Relaxed crystal structures

CsTmZnSe3 (Cmcm), relaxed in r2SCAN+rVV10:
{"group": "Cmcm", "cell": {"a": 4.087, "b": 15.812, "c": 10.778}, "sites": [["Cs", "4c", 0, 0.2583, 0.25], ["Tm", "4a", 0, 0, 0], ["Zn", "4c", 0, 0.5407, 0.25], ["Se", "4c", 0, 0.946, 0.25], ["Se", "8f", 0, 0.3821, 0.5557]]}
